Relaxed structures from a DFT study of SF6 adsorbed on bare θ-TaN(0001), ending in Ta

They can include metastable forms and reference structures, such as a clean host or a free molecule. Learned potentials proposed many of the starting structures, and made any amorphous part.

A slab (F6N36STa48), relaxed in r2SCAN+rVV10 with the first 36 atoms held:
91
Lattice="10.1499 0 0 -5.0749 8.79 0 0 0 30" pbc="T T F"
Ta 0 0 5
Ta 5.075 0 5
Ta 2.537 1.465 5
Ta 7.612 1.465 5
Ta 0 2.93 5
Ta 5.075 2.93 5
Ta -2.537 4.395 5
Ta 2.537 4.395 5
Ta 0 5.86 5
Ta 5.075 5.86 5
Ta -2.537 7.325 5
Ta 2.537 7.325 5
N 3.383 0 6.44
N 8.458 0 6.44
N 0.846 1.465 6.44
N 5.921 1.465 6.44
N -1.692 2.93 6.44
N 3.383 2.93 6.44
N 0.846 4.395 6.44
N 5.921 4.395 6.44
N -1.692 5.86 6.44
N 3.383 5.86 6.44
N -4.229 7.325 6.44
N 0.846 7.325 6.44
Ta 0 0 7.88
Ta 5.075 0 7.88
Ta 2.537 1.465 7.88
Ta 7.612 1.465 7.88
Ta 0 2.93 7.88
Ta 5.075 2.93 7.88
Ta -2.537 4.395 7.88
Ta 2.537 4.395 7.88
Ta 0 5.86 7.88
Ta 5.075 5.86 7.88
Ta -2.537 7.325 7.88
Ta 2.537 7.325 7.88
N 3.383 -0.001 9.323
N 8.458 -0.001 9.323
N 0.845 1.464 9.323
N 5.92 1.464 9.323
N 3.383 2.929 9.323
N 8.458 2.929 9.323
N 0.845 4.394 9.323
N 5.92 4.394 9.323
N -1.692 5.859 9.323
N 3.383 5.859 9.323
N -4.229 7.324 9.323
N 0.845 7.324 9.323
Ta 0 0 10.77
Ta 5.075 0 10.769
Ta 2.537 1.465 10.77
Ta 7.612 1.465 10.769
Ta 0 2.93 10.769
Ta 5.075 2.93 10.769
Ta -2.538 4.395 10.769
Ta 2.537 4.395 10.77
Ta 0 5.86 10.77
Ta 5.075 5.86 10.769
Ta -2.538 7.325 10.77
Ta 2.537 7.325 10.77
N 0.845 1.464 12.178
N 5.92 1.464 12.178
N 3.383 2.929 12.178
N 8.457 2.929 12.178
N 0.845 4.394 12.178
N 5.92 4.394 12.178
N -1.693 5.858 12.178
N 3.382 5.859 12.178
N 0.845 7.324 12.178
N 5.92 7.324 12.178
N -1.693 8.789 12.178
N 3.382 8.789 12.178
Ta 2.536 1.462 13.646
Ta 7.612 1.461 13.646
Ta -0.002 2.927 13.645
Ta 5.072 2.928 13.646
Ta 2.535 4.392 13.646
Ta 7.611 4.393 13.646
Ta -0.002 5.858 13.646
Ta 5.073 5.857 13.644
Ta -2.539 7.322 13.646
Ta 2.536 7.322 13.646
Ta -0.002 8.788 13.644
Ta 5.073 8.787 13.646
F 7.316 1.806 17.121
F 5.383 2.918 17.052
F 7.313 4.037 17.126
S 6.638 2.919 18.013
F 5.964 1.802 18.891
F 5.96 4.029 18.895
F 7.89 2.919 18.964

A slab (F6N36STa48), relaxed in r2SCAN+rVV10 with the first 36 atoms held:
91
Lattice="10.1499 0 0 -5.0749 8.79 0 0 0 30" pbc="T T F"
Ta 0 0 5
Ta 5.075 0 5
Ta 2.537 1.465 5
Ta 7.612 1.465 5
Ta 0 2.93 5
Ta 5.075 2.93 5
Ta -2.537 4.395 5
Ta 2.537 4.395 5
Ta 0 5.86 5
Ta 5.075 5.86 5
Ta -2.537 7.325 5
Ta 2.537 7.325 5
N 3.383 0 6.44
N 8.458 0 6.44
N 0.846 1.465 6.44
N 5.921 1.465 6.44
N -1.692 2.93 6.44
N 3.383 2.93 6.44
N 0.846 4.395 6.44
N 5.921 4.395 6.44
N -1.692 5.86 6.44
N 3.383 5.86 6.44
N -4.229 7.325 6.44
N 0.846 7.325 6.44
Ta 0 0 7.88
Ta 5.075 0 7.88
Ta 2.537 1.465 7.88
Ta 7.612 1.465 7.88
Ta 0 2.93 7.88
Ta 5.075 2.93 7.88
Ta -2.537 4.395 7.88
Ta 2.537 4.395 7.88
Ta 0 5.86 7.88
Ta 5.075 5.86 7.88
Ta -2.537 7.325 7.88
Ta 2.537 7.325 7.88
N 3.383 -0.001 9.323
N 0.845 1.464 9.323
N 5.92 1.464 9.323
N -1.692 2.929 9.323
N 3.383 2.929 9.323
N 0.845 4.394 9.323
N 5.92 4.394 9.323
N -1.692 5.859 9.323
N 3.383 5.859 9.323
N -4.229 7.324 9.323
N 0.845 7.324 9.323
N 3.383 8.789 9.323
Ta 0 0 10.769
Ta 5.075 0 10.77
Ta 2.538 1.465 10.77
Ta 7.612 1.465 10.769
Ta 0 2.93 10.769
Ta 5.075 2.93 10.769
Ta -2.538 4.395 10.769
Ta 2.538 4.395 10.77
Ta 0 5.86 10.769
Ta 5.075 5.86 10.77
Ta -2.537 7.325 10.77
Ta 2.537 7.325 10.77
N 0.845 1.464 12.178
N 5.92 1.464 12.178
N 3.382 2.929 12.178
N 8.458 2.929 12.178
N 0.845 4.393 12.178
N 5.92 4.394 12.178
N -1.693 5.859 12.178
N 3.383 5.859 12.179
N 0.845 7.324 12.178
N 5.92 7.324 12.178
N -1.692 8.789 12.179
N 3.382 8.789 12.178
Ta 2.536 1.462 13.646
Ta 7.611 1.463 13.645
Ta -0.001 2.927 13.646
Ta 5.072 2.928 13.645
Ta 2.536 4.393 13.646
Ta 7.61 4.393 13.646
Ta -0.001 5.858 13.645
Ta 5.073 5.857 13.646
Ta -2.539 7.322 13.646
Ta 2.536 7.323 13.646
Ta -0.001 8.788 13.646
Ta 5.074 8.786 13.645
F 7.881 1.806 17.119
F -0.36 2.96 17.074
F -2.314 4.036 17.113
S -1.629 2.937 18.016
F -0.944 1.84 18.909
F 7.255 2.914 18.948
F -0.989 4.066 18.903

A slab (F6N36STa48), relaxed in r2SCAN+rVV10 with the first 36 atoms held:
91
Lattice="10.1499 0 0 -5.0749 8.79 0 0 0 30" pbc="T T F"
Ta 0 0 5
Ta 5.075 0 5
Ta 2.537 1.465 5
Ta 7.612 1.465 5
Ta 0 2.93 5
Ta 5.075 2.93 5
Ta -2.537 4.395 5
Ta 2.537 4.395 5
Ta 0 5.86 5
Ta 5.075 5.86 5
Ta -2.537 7.325 5
Ta 2.537 7.325 5
N 3.383 0 6.44
N 8.458 0 6.44
N 0.846 1.465 6.44
N 5.921 1.465 6.44
N -1.692 2.93 6.44
N 3.383 2.93 6.44
N 0.846 4.395 6.44
N 5.921 4.395 6.44
N -1.692 5.86 6.44
N 3.383 5.86 6.44
N -4.229 7.325 6.44
N 0.846 7.325 6.44
Ta 0 0 7.88
Ta 5.075 0 7.88
Ta 2.537 1.465 7.88
Ta 7.612 1.465 7.88
Ta 0 2.93 7.88
Ta 5.075 2.93 7.88
Ta -2.537 4.395 7.88
Ta 2.537 4.395 7.88
Ta 0 5.86 7.88
Ta 5.075 5.86 7.88
Ta -2.537 7.325 7.88
Ta 2.537 7.325 7.88
N 8.458 0.003 9.329
N 0.844 1.465 9.324
N 5.921 1.465 9.331
N 3.387 2.928 9.324
N 8.454 2.932 9.332
N 0.843 4.393 9.325
N 5.921 4.396 9.333
N -1.696 5.856 9.332
N 3.386 5.862 9.325
N 0.846 7.323 9.325
N 5.92 7.324 9.331
N -1.69 8.785 9.323
Ta 0.001 0.006 10.765
Ta 2.541 1.462 10.756
Ta 7.61 1.468 10.771
Ta -0.004 2.931 10.765
Ta 5.073 2.927 10.771
Ta 2.539 4.393 10.757
Ta 7.605 4.395 10.785
Ta -0.003 5.854 10.765
Ta 5.072 5.865 10.775
Ta -2.538 7.322 10.77
Ta 2.538 7.325 10.764
Ta 0.003 8.782 10.764
N 8.464 0.009 12.213
N 0.851 1.47 12.183
N 5.928 1.455 12.214
N 3.374 2.93 12.178
N 8.45 2.928 12.224
N 0.856 4.391 12.188
N 5.911 4.396 12.221
N -1.697 5.862 12.224
N 3.365 5.854 12.182
N -4.221 7.343 12.216
N 0.847 7.307 12.185
N -1.683 8.777 12.187
Ta 0.03 0.012 13.634
Ta 2.516 1.478 13.614
Ta 7.629 1.454 13.63
Ta 0.059 2.923 13.633
Ta 2.508 4.395 13.623
Ta 0.047 5.883 13.633
Ta 2.503 7.284 13.627
Ta -2.513 7.37 13.64
Ta -0.024 8.783 13.631
Ta 5.034 2.946 13.668
Ta 7.595 4.388 13.69
Ta 5.037 5.819 13.667
F 5.967 1.352 15
F -1.608 2.872 15.019
F -1.634 5.899 15.004
F -4.216 7.402 15.002
F 3.389 8.786 14.998
S 5.751 4.383 15.419
F 5.164 4.421 17.084

A slab (F6N36STa48), relaxed in rev-vdW-DF2 with the first 36 atoms held:
91
Lattice="10.1844 0 0 -5.0922 8.8199 0 0 0 30.102" pbc="T T F"
Ta 0 0 5.017
Ta 5.092 0 5.017
Ta 2.546 1.47 5.017
Ta 7.638 1.47 5.017
Ta 0 2.94 5.017
Ta 5.092 2.94 5.017
Ta -2.546 4.41 5.017
Ta 2.546 4.41 5.017
Ta 0 5.88 5.017
Ta 5.092 5.88 5.017
Ta -2.546 7.35 5.017
Ta 2.546 7.35 5.017
N 3.394 0 6.462
N 8.487 0 6.462
N 0.849 1.47 6.462
N 5.941 1.47 6.462
N -1.698 2.94 6.462
N 3.395 2.94 6.462
N 0.849 4.41 6.462
N 5.941 4.41 6.462
N -1.698 5.88 6.462
N 3.394 5.88 6.462
N -4.243 7.35 6.462
N 0.849 7.35 6.462
Ta 0 0 7.907
Ta 5.092 0 7.907
Ta 2.546 1.47 7.907
Ta 7.638 1.47 7.907
Ta 0 2.94 7.907
Ta 5.092 2.94 7.907
Ta -2.546 4.41 7.907
Ta 2.546 4.41 7.907
Ta 0 5.88 7.907
Ta 5.092 5.88 7.907
Ta -2.546 7.35 7.907
Ta 2.546 7.35 7.907
N 3.394 -0.001 9.355
N 8.486 -0.001 9.354
N 0.848 1.469 9.354
N 5.94 1.469 9.355
N -1.698 2.939 9.354
N 3.394 2.939 9.355
N 0.848 4.409 9.355
N 5.941 4.409 9.354
N -1.698 5.879 9.355
N 3.394 5.879 9.354
N -4.244 7.349 9.355
N 0.848 7.349 9.355
Ta 0 0 10.805
Ta 5.092 0 10.806
Ta 2.546 1.47 10.806
Ta 7.638 1.47 10.805
Ta 0 2.94 10.805
Ta 5.092 2.94 10.805
Ta -2.546 4.41 10.805
Ta 2.546 4.41 10.806
Ta 0 5.88 10.806
Ta 5.092 5.88 10.806
Ta 2.546 7.35 10.806
Ta -2.546 7.35 10.806
N 0.848 1.469 12.221
N 5.94 1.469 12.221
N 3.394 2.939 12.221
N 8.486 2.939 12.221
N 0.848 4.409 12.221
N 5.94 4.409 12.221
N -1.698 5.879 12.221
N 3.394 5.879 12.221
N 0.848 7.349 12.221
N 5.94 7.349 12.221
N -1.698 8.819 12.221
N 3.394 8.819 12.221
Ta 2.545 1.468 13.689
Ta 7.637 1.468 13.688
Ta -0.001 2.938 13.688
Ta 5.09 2.938 13.688
Ta 2.545 4.408 13.689
Ta 7.637 4.408 13.688
Ta -0.001 5.878 13.688
Ta 5.091 5.878 13.688
Ta -2.547 7.348 13.688
Ta 2.545 7.348 13.688
Ta -0.001 8.818 13.689
Ta 5.091 8.817 13.688
F 7.803 1.764 17.195
F -0.436 2.913 17.239
F 7.781 4.024 17.225
S 8.431 2.889 18.146
F 7.114 2.864 19.043
F 9.08 1.754 19.058
F -1.127 4.011 19.088

A slab (F6N36STa48), relaxed in vdW-DF2 with the first 36 atoms held:
91
Lattice="10.427 0 0 -5.2135 9.03 0 0 0 30.819" pbc="T T F"
Ta 0 0 5.137
Ta 5.214 0 5.137
Ta 2.606 1.505 5.137
Ta 7.82 1.505 5.137
Ta 0 3.01 5.137
Ta 5.214 3.01 5.137
Ta -2.606 4.515 5.137
Ta 2.606 4.515 5.137
Ta 0 6.02 5.137
Ta 5.213 6.02 5.137
Ta -2.606 7.525 5.137
Ta 2.606 7.525 5.137
N 3.475 0 6.616
N 8.689 0 6.616
N 0.869 1.505 6.616
N 6.083 1.505 6.616
N -1.738 3.01 6.616
N 3.475 3.01 6.616
N 0.869 4.515 6.616
N 6.083 4.515 6.616
N -1.738 6.02 6.616
N 3.475 6.02 6.616
N -4.345 7.525 6.616
N 0.869 7.525 6.616
Ta 0 0 8.095
Ta 5.214 0 8.095
Ta 2.606 1.505 8.095
Ta 7.82 1.505 8.095
Ta 0 3.01 8.095
Ta 5.214 3.01 8.095
Ta -2.606 4.515 8.095
Ta 2.606 4.515 8.095
Ta 0 6.02 8.095
Ta 5.213 6.02 8.095
Ta -2.606 7.525 8.095
Ta 2.606 7.525 8.095
N 3.475 -0.001 9.571
N 8.687 0.005 9.577
N 0.865 1.508 9.577
N 6.087 1.506 9.577
N -1.738 3.009 9.591
N 3.476 3.009 9.571
N 0.865 4.51 9.577
N 6.088 4.513 9.577
N -1.74 6.014 9.577
N 3.475 6.019 9.571
N -4.345 7.525 9.571
N 0.868 7.523 9.571
Ta -0.006 0.011 11.06
Ta 2.606 1.508 11.052
Ta 7.824 1.511 11.093
Ta -0.008 3.01 11.093
Ta 5.226 3.01 11.06
Ta -2.603 4.508 11.093
Ta 2.606 4.511 11.051
Ta -0.006 6.01 11.058
Ta 5.216 6.021 11.052
Ta -2.61 7.523 11.051
Ta 2.603 7.527 11.051
Ta 0.003 9.028 11.051
N 8.676 0 12.51
N 0.874 1.514 12.511
N 6.089 1.494 12.51
N 3.494 3.007 12.48
N 0.873 4.503 12.509
N 6.088 4.524 12.511
N -1.751 6.018 12.509
N 3.473 6.019 12.485
N 0.86 7.51 12.479
N 6.071 7.54 12.48
N -1.738 9.028 12.485
N 8.688 3.009 12.563
Ta 2.637 1.479 13.991
Ta 5.15 3.007 13.996
Ta 2.631 4.527 13.988
Ta 5.175 6.033 13.991
Ta 0.028 6.068 13.99
Ta 2.611 7.493 13.987
Ta -2.609 7.552 13.989
Ta -0.03 9.018 13.987
Ta 5.243 8.973 13.996
Ta 7.774 1.426 14.184
Ta 0.099 3.01 14.183
Ta -2.657 4.601 14.183
F 7.794 1.461 16.182
F 0.055 2.988 16.186
F 7.773 4.553 16.185
S -1.726 3.025 17.774
F -1.03 1.847 18.636
F 7.339 3.04 18.646
F -1.028 4.223 18.61

A slab (F6N36STa48), relaxed in rev-vdW-DF2 with the first 36 atoms held:
91
Lattice="10.1844 0 0 -5.0922 8.8199 0 0 0 30.102" pbc="T T F"
Ta 0 0 5.017
Ta 5.092 0 5.017
Ta 2.546 1.47 5.017
Ta 7.638 1.47 5.017
Ta 0 2.94 5.017
Ta 5.092 2.94 5.017
Ta -2.546 4.41 5.017
Ta 2.546 4.41 5.017
Ta 0 5.88 5.017
Ta 5.092 5.88 5.017
Ta -2.546 7.35 5.017
Ta 2.546 7.35 5.017
N 3.394 0 6.462
N 8.487 0 6.462
N 0.849 1.47 6.462
N 5.941 1.47 6.462
N -1.698 2.94 6.462
N 3.395 2.94 6.462
N 0.849 4.41 6.462
N 5.941 4.41 6.462
N -1.698 5.88 6.462
N 3.394 5.88 6.462
N -4.243 7.35 6.462
N 0.849 7.35 6.462
Ta 0 0 7.907
Ta 5.092 0 7.907
Ta 2.546 1.47 7.907
Ta 7.638 1.47 7.907
Ta 0 2.94 7.907
Ta 5.092 2.94 7.907
Ta -2.546 4.41 7.907
Ta 2.546 4.41 7.907
Ta 0 5.88 7.907
Ta 5.092 5.88 7.907
Ta -2.546 7.35 7.907
Ta 2.546 7.35 7.907
N 8.487 0.003 9.36
N 0.847 1.471 9.356
N 5.942 1.471 9.362
N 3.399 2.939 9.356
N 8.483 2.942 9.363
N 0.846 4.409 9.356
N 5.942 4.412 9.365
N -1.701 5.877 9.363
N 3.398 5.882 9.356
N -4.244 7.349 9.362
N 0.849 7.348 9.357
N -1.695 8.816 9.355
Ta 0.001 0.007 10.801
Ta 2.55 1.467 10.793
Ta 7.636 1.473 10.806
Ta -0.004 2.941 10.802
Ta 5.091 2.938 10.807
Ta 2.548 4.409 10.793
Ta 7.631 4.411 10.819
Ta -0.003 5.874 10.801
Ta 5.089 5.886 10.811
Ta -2.546 7.348 10.806
Ta 2.547 7.351 10.8
Ta 0.003 8.812 10.8
N 0.853 1.474 12.225
N 3.387 2.941 12.219
N 0.86 4.406 12.23
N 3.378 5.874 12.223
N 0.85 7.333 12.227
N -1.689 8.806 12.228
N 8.493 0.011 12.252
N 5.95 1.462 12.254
N 8.478 2.937 12.262
N 5.933 4.411 12.267
N -1.703 5.883 12.261
N -4.236 7.367 12.254
Ta 0.028 0.012 13.678
Ta 2.526 1.486 13.657
Ta 7.654 1.461 13.677
Ta 0.06 2.933 13.676
Ta 5.05 2.957 13.712
Ta 2.518 4.41 13.666
Ta 7.623 4.404 13.721
Ta 5.053 5.838 13.711
Ta 0.047 5.904 13.678
Ta 2.513 7.305 13.67
Ta -2.522 7.395 13.684
Ta -0.026 8.813 13.674
F 5.98 1.35 15.065
F -1.613 2.888 15.08
F -1.641 5.916 15.065
F -4.226 7.433 15.067
F 3.396 8.811 15.062
S 5.757 4.399 15.482
F 5.013 4.436 17.148

A slab (F6N36STa48), relaxed in vdW-DF2 with the first 36 atoms held:
91
Lattice="10.427 0 0 -5.2135 9.03 0 0 0 30.819" pbc="T T F"
Ta 0 0 5.137
Ta 5.214 0 5.137
Ta 2.606 1.505 5.137
Ta 7.82 1.505 5.137
Ta 0 3.01 5.137
Ta 5.214 3.01 5.137
Ta -2.606 4.515 5.137
Ta 2.606 4.515 5.137
Ta 0 6.02 5.137
Ta 5.213 6.02 5.137
Ta -2.606 7.525 5.137
Ta 2.606 7.525 5.137
N 3.475 0 6.616
N 8.689 0 6.616
N 0.869 1.505 6.616
N 6.083 1.505 6.616
N -1.738 3.01 6.616
N 3.475 3.01 6.616
N 0.869 4.515 6.616
N 6.083 4.515 6.616
N -1.738 6.02 6.616
N 3.475 6.02 6.616
N -4.345 7.525 6.616
N 0.869 7.525 6.616
Ta 0 0 8.095
Ta 5.214 0 8.095
Ta 2.606 1.505 8.095
Ta 7.82 1.505 8.095
Ta 0 3.01 8.095
Ta 5.214 3.01 8.095
Ta -2.606 4.515 8.095
Ta 2.606 4.515 8.095
Ta 0 6.02 8.095
Ta 5.213 6.02 8.095
Ta -2.606 7.525 8.095
Ta 2.606 7.525 8.095
N 8.689 0.003 9.584
N 0.867 1.506 9.577
N 6.083 1.506 9.587
N 3.479 3.012 9.584
N 8.684 3.012 9.587
N 0.871 4.513 9.582
N 6.082 4.517 9.59
N -1.743 6.016 9.588
N 3.478 6.019 9.585
N 0.87 7.522 9.577
N 6.081 7.524 9.587
N -1.736 9.026 9.578
Ta 2.613 1.504 11.048
Ta 0.001 0.007 11.055
Ta 7.817 1.508 11.062
Ta -0.002 3.013 11.055
Ta 5.21 3.01 11.071
Ta 2.61 4.513 11.073
Ta 7.812 4.516 11.079
Ta -0.001 6.008 11.055
Ta 5.208 6.025 11.074
Ta -2.607 7.522 11.06
Ta 2.61 7.522 11.056
Ta 0.005 9.02 11.054
N 8.694 0.013 12.543
N 0.874 1.512 12.5
N 3.467 3.015 12.516
N 0.888 4.509 12.523
N 3.457 6.01 12.522
N 0.872 7.497 12.501
N -1.731 9.016 12.509
N 6.089 1.496 12.552
N 8.682 3.003 12.558
N 6.064 4.519 12.575
N -1.74 6.028 12.554
N -4.339 7.545 12.552
Ta 0.038 0.036 13.998
Ta 2.605 1.505 13.973
Ta 7.837 1.49 13.999
Ta 0.046 3.005 13.985
Ta 5.166 2.993 14.033
Ta 7.803 4.512 14.044
Ta 5.168 6.011 14.032
Ta 0.029 6.051 13.985
Ta 2.583 7.489 13.985
Ta -2.576 7.59 14.009
Ta -0.026 9.007 13.995
Ta 2.564 4.511 14.197
F 6.127 1.385 15.412
F -1.645 2.959 15.424
F -1.673 6.065 15.411
F -4.327 7.617 15.415
F 3.48 9.027 15.41
S 5.985 4.506 15.834
F 2.571 4.509 16.134
